Relaxed structures from a DFT study of GaMe3 adsorbed on bare θ-TaN(0001), ending in Ta

They can include metastable forms and reference structures, such as a clean host or a free molecule. Learned potentials proposed many of the starting structures, and made any amorphous part.

A slab (C3GaH9N36Ta48), relaxed in r2SCAN+rVV10 with the first 36 atoms held:
97
Lattice="10.1499 0 0 -5.0749 8.79 0 0 0 30" pbc="T T F"
Ta 0 0 5
Ta 5.075 0 5
Ta 2.537 1.465 5
Ta 7.612 1.465 5
Ta 0 2.93 5
Ta 5.075 2.93 5
Ta -2.537 4.395 5
Ta 2.537 4.395 5
Ta 0 5.86 5
Ta 5.075 5.86 5
Ta -2.537 7.325 5
Ta 2.537 7.325 5
N 3.383 0 6.44
N 8.458 0 6.44
N 0.846 1.465 6.44
N 5.921 1.465 6.44
N -1.692 2.93 6.44
N 3.383 2.93 6.44
N 0.846 4.395 6.44
N 5.921 4.395 6.44
N -1.692 5.86 6.44
N 3.383 5.86 6.44
N -4.229 7.325 6.44
N 0.846 7.325 6.44
Ta 0 0 7.88
Ta 5.075 0 7.88
Ta 2.537 1.465 7.88
Ta 7.612 1.465 7.88
Ta 0 2.93 7.88
Ta 5.075 2.93 7.88
Ta -2.537 4.395 7.88
Ta 2.537 4.395 7.88
Ta 0 5.86 7.88
Ta 5.075 5.86 7.88
Ta -2.537 7.325 7.88
Ta 2.537 7.325 7.88
N 8.459 0 9.321
N 0.845 1.464 9.32
N 5.92 1.465 9.32
N -1.694 2.934 9.324
N 3.384 2.928 9.322
N 0.844 4.395 9.32
N 5.923 4.394 9.325
N -1.696 5.859 9.329
N 3.383 5.859 9.319
N -4.226 7.324 9.324
N 0.844 7.323 9.32
N -1.694 8.785 9.324
Ta 0.004 0.001 10.768
Ta 2.536 1.46 10.765
Ta 7.61 1.468 10.765
Ta -0.001 2.933 10.765
Ta 5.079 2.927 10.768
Ta 2.538 4.394 10.76
Ta 7.61 4.396 10.785
Ta -0.004 5.859 10.77
Ta 5.08 5.86 10.767
Ta -2.539 7.322 10.785
Ta 2.537 7.325 10.76
Ta -0.002 8.787 10.764
N 3.382 -0.001 12.187
N 8.46 0.005 12.171
N 0.844 1.472 12.18
N 5.921 1.454 12.18
N 3.385 2.921 12.171
N 8.457 2.926 12.186
N 0.854 4.389 12.17
N 5.911 4.388 12.186
N -1.703 5.858 12.221
N 3.384 5.858 12.165
N 0.853 7.327 12.17
N 5.912 7.33 12.185
Ta 5.091 0.001 13.631
Ta 10.118 0.017 13.646
Ta 7.637 1.429 13.632
Ta 2.562 1.496 13.635
Ta 0.015 2.924 13.633
Ta 5.042 2.913 13.647
Ta 2.536 4.396 13.638
Ta 0.018 5.857 13.622
Ta 5.006 5.861 13.628
Ta 2.537 7.32 13.637
Ta 7.6 4.355 13.733
Ta -2.552 7.361 13.736
H 6.825 3.308 15.359
H -3.32 8.401 15.362
Ga -1.662 5.85 15.847
C 7.179 4.158 16.068
C -2.962 7.55 16.07
H 6.272 4.527 16.551
H -3.864 7.178 16.559
H 7.775 3.588 16.785
H -2.362 8.119 16.784
C -0.613 5.846 17.509
H 0.042 6.717 17.533
H -0.003 4.944 17.556
H -1.284 5.874 18.37

A slab (C3GaH9N36Ta48), relaxed in r2SCAN+rVV10 with the first 36 atoms held:
97
Lattice="10.1499 0 0 -5.0749 8.79 0 0 0 30" pbc="T T F"
Ta 0 0 5
Ta 5.075 0 5
Ta 2.537 1.465 5
Ta 7.612 1.465 5
Ta 0 2.93 5
Ta 5.075 2.93 5
Ta -2.537 4.395 5
Ta 2.537 4.395 5
Ta 0 5.86 5
Ta 5.075 5.86 5
Ta -2.537 7.325 5
Ta 2.537 7.325 5
N 3.383 0 6.44
N 8.458 0 6.44
N 0.846 1.465 6.44
N 5.921 1.465 6.44
N -1.692 2.93 6.44
N 3.383 2.93 6.44
N 0.846 4.395 6.44
N 5.921 4.395 6.44
N -1.692 5.86 6.44
N 3.383 5.86 6.44
N -4.229 7.325 6.44
N 0.846 7.325 6.44
Ta 0 0 7.88
Ta 5.075 0 7.88
Ta 2.537 1.465 7.88
Ta 7.612 1.465 7.88
Ta 0 2.93 7.88
Ta 5.075 2.93 7.88
Ta -2.537 4.395 7.88
Ta 2.537 4.395 7.88
Ta 0 5.86 7.88
Ta 5.075 5.86 7.88
Ta -2.537 7.325 7.88
Ta 2.537 7.325 7.88
N 3.385 0 9.322
N 8.456 0.003 9.328
N 0.844 1.467 9.325
N 5.923 1.464 9.328
N 3.385 2.929 9.322
N 8.458 2.926 9.329
N 0.844 4.392 9.325
N 5.92 4.393 9.322
N -1.693 5.859 9.321
N 3.382 5.86 9.323
N 0.846 7.324 9.323
N 5.919 7.325 9.322
Ta -0.001 0.001 10.768
Ta 5.078 0 10.766
Ta 2.538 1.466 10.764
Ta 7.612 1.465 10.785
Ta 0 2.931 10.775
Ta 5.076 2.93 10.77
Ta 2.537 4.393 10.765
Ta 7.61 4.394 10.762
Ta -0.002 5.856 10.766
Ta 5.072 5.858 10.765
Ta -2.538 7.324 10.761
Ta 2.536 7.328 10.767
N 3.387 0.012 12.175
N 0.845 1.47 12.194
N 5.922 1.462 12.221
N -1.689 2.929 12.209
N 3.384 2.927 12.188
N 0.851 4.395 12.194
N 5.902 4.392 12.177
N -1.681 5.879 12.172
N 3.367 5.858 12.183
N 0.845 7.315 12.183
N 5.92 7.316 12.177
N 3.387 8.788 12.201
Ta 2.534 1.456 13.635
Ta 5.046 2.935 13.648
Ta -2.534 4.447 13.624
Ta 2.533 4.384 13.647
Ta 5.067 5.844 13.643
Ta 0.034 5.893 13.641
Ta 2.544 7.275 13.639
Ta -2.538 7.352 13.629
Ta -0.019 8.771 13.639
Ta 5.077 8.758 13.629
Ta 7.649 1.477 13.7
Ta 0.016 2.928 13.683
H 9.354 1.291 14.7
C -1.685 3.278 15.186
C 5.851 1.421 15.275
H -0.598 3.406 15.564
H 5.297 0.558 15.736
H 6.853 1.341 15.767
H 5.377 2.316 15.767
Ga -3.28 5.793 15.768
H 8.019 2.917 16.115
C -3.292 5.862 17.714
H -2.977 6.852 18.048
H -2.61 5.117 18.125
H 5.851 5.67 18.087

A slab (C3GaH9N36Ta48), relaxed in r2SCAN+rVV10 with the first 36 atoms held:
97
Lattice="10.1499 0 0 -5.0749 8.79 0 0 0 30" pbc="T T F"
Ta 0 0 5
Ta 5.075 0 5
Ta 2.537 1.465 5
Ta 7.612 1.465 5
Ta 0 2.93 5
Ta 5.075 2.93 5
Ta -2.537 4.395 5
Ta 2.537 4.395 5
Ta 0 5.86 5
Ta 5.075 5.86 5
Ta -2.537 7.325 5
Ta 2.537 7.325 5
N 3.383 0 6.44
N 8.458 0 6.44
N 0.846 1.465 6.44
N 5.921 1.465 6.44
N -1.692 2.93 6.44
N 3.383 2.93 6.44
N 0.846 4.395 6.44
N 5.921 4.395 6.44
N -1.692 5.86 6.44
N 3.383 5.86 6.44
N -4.229 7.325 6.44
N 0.846 7.325 6.44
Ta 0 0 7.88
Ta 5.075 0 7.88
Ta 2.537 1.465 7.88
Ta 7.612 1.465 7.88
Ta 0 2.93 7.88
Ta 5.075 2.93 7.88
Ta -2.537 4.395 7.88
Ta 2.537 4.395 7.88
Ta 0 5.86 7.88
Ta 5.075 5.86 7.88
Ta -2.537 7.325 7.88
Ta 2.537 7.325 7.88
N 3.385 0 9.328
N 0.847 1.464 9.323
N 5.919 1.464 9.328
N 3.382 2.931 9.324
N 8.456 2.928 9.321
N 0.844 4.396 9.325
N 5.918 4.393 9.323
N -1.691 5.858 9.324
N 3.381 5.861 9.328
N -4.227 7.324 9.324
N 0.847 7.325 9.329
N 3.383 8.787 9.326
Ta 5.075 0 10.776
Ta 2.54 1.467 10.769
Ta 7.612 1.465 10.765
Ta -0.001 2.93 10.761
Ta 5.075 2.928 10.771
Ta 2.535 4.398 10.768
Ta 7.61 4.389 10.762
Ta -0.002 5.857 10.77
Ta 5.072 5.861 10.766
Ta -2.536 7.322 10.77
Ta 2.54 7.327 10.778
Ta -5.074 8.787 10.765
N 3.373 0.001 12.202
N 0.84 1.469 12.171
N 5.929 1.464 12.195
N 3.386 2.947 12.182
N 8.458 2.927 12.18
N 0.839 4.397 12.191
N 5.916 4.383 12.187
N -1.697 5.835 12.178
N 3.379 5.861 12.203
N 0.855 7.311 12.191
N 5.917 7.319 12.183
N 3.395 8.784 12.194
Ta 0.057 0.001 13.641
Ta 7.634 1.436 13.644
Ta 2.499 1.512 13.634
Ta -0.025 2.895 13.63
Ta 2.508 4.422 13.648
Ta 7.603 4.383 13.636
Ta 5.106 5.835 13.631
Ta -2.51 7.29 13.637
Ta 0.027 8.769 13.645
Ta 5.022 2.983 13.663
Ta -0.001 5.861 13.665
Ta 2.529 7.336 13.683
H 4.261 7.321 14.685
C 6.61 0.407 15.22
C 1.653 5.804 15.377
Ga 3.295 0.001 15.742
H 7.328 1.172 15.651
H 0.633 5.843 15.839
H 2.167 6.716 15.788
H 2.168 4.959 15.881
H 1.131 8.786 16.147
C 3.329 0.126 17.688
H 2.875 1.069 17.995
H 4.35 0.085 18.07
H -2.314 8.09 18.116

A slab (C3GaH9N36Ta48), relaxed in rev-vdW-DF2 with the first 36 atoms held:
97
Lattice="10.1844 0 0 -5.0922 8.8199 0 0 0 30.102" pbc="T T F"
Ta 0 0 5.017
Ta 5.092 0 5.017
Ta 2.546 1.47 5.017
Ta 7.638 1.47 5.017
Ta 0 2.94 5.017
Ta 5.092 2.94 5.017
Ta -2.546 4.41 5.017
Ta 2.546 4.41 5.017
Ta 0 5.88 5.017
Ta 5.092 5.88 5.017
Ta -2.546 7.35 5.017
Ta 2.546 7.35 5.017
N 3.394 0 6.462
N 8.487 0 6.462
N 0.849 1.47 6.462
N 5.941 1.47 6.462
N -1.698 2.94 6.462
N 3.395 2.94 6.462
N 0.849 4.41 6.462
N 5.941 4.41 6.462
N -1.698 5.88 6.462
N 3.394 5.88 6.462
N -4.243 7.35 6.462
N 0.849 7.35 6.462
Ta 0 0 7.907
Ta 5.092 0 7.907
Ta 2.546 1.47 7.907
Ta 7.638 1.47 7.907
Ta 0 2.94 7.907
Ta 5.092 2.94 7.907
Ta -2.546 4.41 7.907
Ta 2.546 4.41 7.907
Ta 0 5.88 7.907
Ta 5.092 5.88 7.907
Ta -2.546 7.35 7.907
Ta 2.546 7.35 7.907
N 8.488 0 9.354
N 0.848 1.469 9.352
N 5.941 1.47 9.352
N -1.7 2.944 9.356
N 3.396 2.938 9.354
N 0.847 4.41 9.352
N 5.944 4.409 9.357
N -1.702 5.88 9.361
N 3.395 5.88 9.351
N -4.24 7.349 9.356
N 0.847 7.348 9.352
N -1.7 8.815 9.356
Ta 0.004 0.002 10.803
Ta 2.545 1.465 10.802
Ta 7.637 1.474 10.801
Ta -0.002 2.942 10.802
Ta 5.096 2.937 10.804
Ta 2.546 4.409 10.796
Ta 7.636 4.412 10.821
Ta -0.004 5.88 10.806
Ta 5.097 5.88 10.804
Ta -2.548 7.347 10.821
Ta 2.546 7.35 10.796
Ta -0.002 8.818 10.801
N 8.49 0.006 12.211
N 0.847 1.476 12.22
N 5.941 1.462 12.22
N 3.397 2.931 12.211
N 8.485 2.939 12.23
N 0.856 4.404 12.21
N 5.933 4.403 12.229
N 3.396 5.878 12.205
N 0.856 7.354 12.21
N 5.935 7.355 12.228
N -1.699 8.818 12.23
N -1.712 5.878 12.263
Ta 5.109 0.005 13.674
Ta 10.151 0.012 13.686
Ta 7.663 1.436 13.675
Ta 2.569 1.499 13.677
Ta 0.016 2.931 13.676
Ta 5.057 2.931 13.686
Ta 2.546 4.41 13.68
Ta 0.025 5.878 13.66
Ta 5.027 5.881 13.671
Ta 2.546 7.346 13.68
Ta 7.625 4.374 13.779
Ta -2.56 7.382 13.781
H 6.863 3.313 15.432
H -3.323 8.423 15.434
Ga -1.618 5.868 15.897
C 7.251 4.157 16.132
C -2.931 7.579 16.135
H 6.354 4.538 16.642
H -3.822 7.189 16.647
H 7.872 3.586 16.839
H -2.313 8.154 16.841
H 0.047 4.967 17.628
C -0.584 5.864 17.588
H 0.055 6.755 17.626
H -1.274 5.868 18.443

A slab (C3GaH9N36Ta48), relaxed in vdW-DF2 with the first 36 atoms held:
97
Lattice="10.427 0 0 -5.2135 9.03 0 0 0 30.819" pbc="T T F"
Ta 0 0 5.137
Ta 5.214 0 5.137
Ta 2.606 1.505 5.137
Ta 7.82 1.505 5.137
Ta 0 3.01 5.137
Ta 5.214 3.01 5.137
Ta -2.606 4.515 5.137
Ta 2.606 4.515 5.137
Ta 0 6.02 5.137
Ta 5.213 6.02 5.137
Ta -2.606 7.525 5.137
Ta 2.606 7.525 5.137
N 3.475 0 6.616
N 8.689 0 6.616
N 0.869 1.505 6.616
N 6.083 1.505 6.616
N -1.738 3.01 6.616
N 3.475 3.01 6.616
N 0.869 4.515 6.616
N 6.083 4.515 6.616
N -1.738 6.02 6.616
N 3.475 6.02 6.616
N -4.345 7.525 6.616
N 0.869 7.525 6.616
Ta 0 0 8.095
Ta 5.214 0 8.095
Ta 2.606 1.505 8.095
Ta 7.82 1.505 8.095
Ta 0 3.01 8.095
Ta 5.214 3.01 8.095
Ta -2.606 4.515 8.095
Ta 2.606 4.515 8.095
Ta 0 6.02 8.095
Ta 5.213 6.02 8.095
Ta -2.606 7.525 8.095
Ta 2.606 7.525 8.095
N 8.69 0 9.575
N 0.868 1.504 9.573
N 6.082 1.505 9.573
N -1.741 3.014 9.579
N 3.476 3.009 9.575
N 0.867 4.515 9.573
N 6.086 4.515 9.579
N -1.743 6.019 9.586
N 3.476 6.019 9.573
N -4.34 7.524 9.579
N 0.867 7.523 9.573
N -1.741 9.024 9.579
Ta 0.004 0.001 11.06
Ta 2.605 1.499 11.058
Ta 7.818 1.51 11.058
Ta -0.003 3.014 11.059
Ta 5.217 3.008 11.06
Ta -2.609 4.518 11.087
Ta 2.607 4.514 11.053
Ta -0.005 6.02 11.065
Ta 5.221 6.02 11.064
Ta -2.609 7.521 11.087
Ta 2.607 7.525 11.053
Ta -0.003 9.026 11.058
N 8.692 0.006 12.488
N 0.864 1.513 12.496
N 6.079 1.495 12.495
N 3.478 3 12.488
N 8.685 3.011 12.515
N 0.876 4.51 12.49
N 6.077 4.507 12.515
N 3.48 6.018 12.486
N -4.348 7.53 12.516
N 0.876 7.528 12.489
N -1.742 9.025 12.515
N -1.752 6.018 12.565
Ta 5.232 0.017 14.002
Ta 10.385 0.013 14.011
Ta 2.628 1.531 14.004
Ta 7.842 1.472 14.003
Ta 0.019 2.988 14.004
Ta 5.172 2.997 14.01
Ta 2.606 4.512 14.01
Ta 0.045 6.018 13.991
Ta 5.141 6.02 14.001
Ta 2.604 7.521 14.01
Ta 7.81 4.471 14.142
Ta -2.618 7.567 14.144
H 7.033 3.489 16.027
H -3.393 8.536 16.012
Ga -1.585 6.007 16.291
C 7.51 4.284 16.648
C -2.915 7.742 16.638
H 6.692 4.739 17.209
H -3.732 7.289 17.202
H 8.173 3.736 17.319
H -2.252 8.294 17.307
H 0.191 5.122 17.971
C -0.436 6.013 17.955
H 0.195 6.901 17.96
H -1.087 6.019 18.832

A slab (C3GaH9N36Ta48), relaxed in rev-vdW-DF2 with the first 36 atoms held:
97
Lattice="10.1844 0 0 -5.0922 8.8199 0 0 0 30.102" pbc="T T F"
Ta 0 0 5.017
Ta 5.092 0 5.017
Ta 2.546 1.47 5.017
Ta 7.638 1.47 5.017
Ta 0 2.94 5.017
Ta 5.092 2.94 5.017
Ta -2.546 4.41 5.017
Ta 2.546 4.41 5.017
Ta 0 5.88 5.017
Ta 5.092 5.88 5.017
Ta -2.546 7.35 5.017
Ta 2.546 7.35 5.017
N 3.394 0 6.462
N 8.487 0 6.462
N 0.849 1.47 6.462
N 5.941 1.47 6.462
N -1.698 2.94 6.462
N 3.395 2.94 6.462
N 0.849 4.41 6.462
N 5.941 4.41 6.462
N -1.698 5.88 6.462
N 3.394 5.88 6.462
N -4.243 7.35 6.462
N 0.849 7.35 6.462
Ta 0 0 7.907
Ta 5.092 0 7.907
Ta 2.546 1.47 7.907
Ta 7.638 1.47 7.907
Ta 0 2.94 7.907
Ta 5.092 2.94 7.907
Ta -2.546 4.41 7.907
Ta 2.546 4.41 7.907
Ta 0 5.88 7.907
Ta 5.092 5.88 7.907
Ta -2.546 7.35 7.907
Ta 2.546 7.35 7.907
N 3.397 0 9.359
N 0.85 1.469 9.354
N 5.94 1.47 9.358
N 3.394 2.941 9.355
N 8.485 2.938 9.352
N 0.847 4.411 9.355
N 5.939 4.409 9.354
N -1.697 5.878 9.356
N 3.393 5.882 9.359
N -4.241 7.349 9.355
N 0.85 7.35 9.36
N 3.395 8.818 9.357
Ta 5.092 0.001 10.813
Ta 2.548 1.472 10.806
Ta 7.638 1.471 10.801
Ta -0.001 2.94 10.798
Ta 5.093 2.939 10.806
Ta 2.544 4.412 10.803
Ta 7.636 4.405 10.799
Ta -0.002 5.878 10.806
Ta 5.09 5.881 10.802
Ta -2.544 7.348 10.808
Ta 2.549 7.352 10.813
Ta 5.093 8.817 10.802
N 3.385 0.002 12.246
N 0.84 1.473 12.211
N 5.949 1.472 12.232
N 8.485 2.936 12.221
N 3.398 2.958 12.22
N 0.842 4.412 12.231
N 5.937 4.4 12.226
N -1.701 5.858 12.22
N 3.392 5.88 12.242
N 0.859 7.336 12.233
N 5.939 7.345 12.222
N 3.405 8.814 12.236
Ta 0.057 0.003 13.681
Ta 7.65 1.438 13.691
Ta 2.507 1.519 13.679
Ta -0.027 2.905 13.674
Ta 5.04 2.99 13.701
Ta 2.517 4.436 13.688
Ta 7.629 4.401 13.679
Ta 0 5.881 13.705
Ta 5.125 5.857 13.673
Ta -2.518 7.318 13.687
Ta 2.538 7.362 13.724
Ta 0.033 8.802 13.693
H 4.277 7.347 14.741
C 6.678 0.345 15.272
C 1.661 5.815 15.418
H 7.376 1.151 15.693
Ga 3.324 0.03 15.795
H 2.183 6.726 15.839
H 2.174 4.957 15.922
H 0.632 5.854 15.88
H 1.216 8.743 16.217
C 3.361 0.12 17.763
H 4.397 0.148 18.128
H 2.839 1.027 18.096
H -2.237 8.058 18.178

A slab (C3GaH9N36Ta48), relaxed in vdW-DF2 with the first 36 atoms held:
97
Lattice="10.427 0 0 -5.2135 9.03 0 0 0 30.819" pbc="T T F"
Ta 0 0 5.137
Ta 5.214 0 5.137
Ta 2.606 1.505 5.137
Ta 7.82 1.505 5.137
Ta 0 3.01 5.137
Ta 5.214 3.01 5.137
Ta -2.606 4.515 5.137
Ta 2.606 4.515 5.137
Ta 0 6.02 5.137
Ta 5.213 6.02 5.137
Ta -2.606 7.525 5.137
Ta 2.606 7.525 5.137
N 3.475 0 6.616
N 8.689 0 6.616
N 0.869 1.505 6.616
N 6.083 1.505 6.616
N -1.738 3.01 6.616
N 3.475 3.01 6.616
N 0.869 4.515 6.616
N 6.083 4.515 6.616
N -1.738 6.02 6.616
N 3.475 6.02 6.616
N -4.345 7.525 6.616
N 0.869 7.525 6.616
Ta 0 0 8.095
Ta 5.214 0 8.095
Ta 2.606 1.505 8.095
Ta 7.82 1.505 8.095
Ta 0 3.01 8.095
Ta 5.214 3.01 8.095
Ta -2.606 4.515 8.095
Ta 2.606 4.515 8.095
Ta 0 6.02 8.095
Ta 5.213 6.02 8.095
Ta -2.606 7.525 8.095
Ta 2.606 7.525 8.095
N 3.477 0 9.583
N 0.87 1.503 9.576
N 6.081 1.505 9.582
N 3.475 3.01 9.578
N 8.687 3.008 9.575
N 0.867 4.516 9.578
N 6.081 4.513 9.576
N -1.737 6.018 9.579
N 3.474 6.022 9.582
N -4.342 7.525 9.578
N 0.87 7.525 9.583
N 3.475 9.028 9.58
Ta 5.214 0.001 11.074
Ta 2.61 1.506 11.066
Ta 7.819 1.505 11.06
Ta -0.001 3.01 11.055
Ta 5.215 3.008 11.065
Ta 2.604 4.518 11.06
Ta 7.818 4.51 11.056
Ta -0.001 6.018 11.063
Ta 5.211 6.023 11.059
Ta -2.604 7.523 11.068
Ta 2.609 7.527 11.071
Ta 5.214 9.026 11.059
N 3.472 -0.001 12.539
N 0.86 1.506 12.493
N 6.092 1.501 12.522
N 3.477 3.033 12.505
N 8.686 3 12.506
N 0.862 4.519 12.513
N 6.075 4.509 12.507
N -1.739 5.998 12.505
N 3.469 6.022 12.528
N 0.879 7.513 12.52
N 6.08 7.521 12.507
N 3.482 9.023 12.526
Ta 0.067 0.015 14.008
Ta 7.836 1.476 14.028
Ta 2.562 1.567 14.016
Ta -0.031 2.97 14
Ta 5.151 3.082 14.028
Ta 2.579 4.537 14.021
Ta 7.812 4.507 14.009
Ta -0.005 6.014 14.037
Ta 5.255 5.986 14.001
Ta -2.572 7.483 14.024
Ta 2.595 7.534 14.049
Ta 0.034 9.006 14.034
H 4.383 7.524 15.028
C 6.831 0.368 15.634
C 1.696 5.934 15.844
H 7.51 1.16 16.066
Ga 3.345 0.049 16.175
H 2.198 5.071 16.32
H 0.675 5.958 16.282
H 2.209 6.823 16.269
H 1.245 8.945 16.551
C 3.447 0.113 18.186
H 4.483 0.257 18.497
H 2.842 0.943 18.553
H -2.143 8.207 18.598
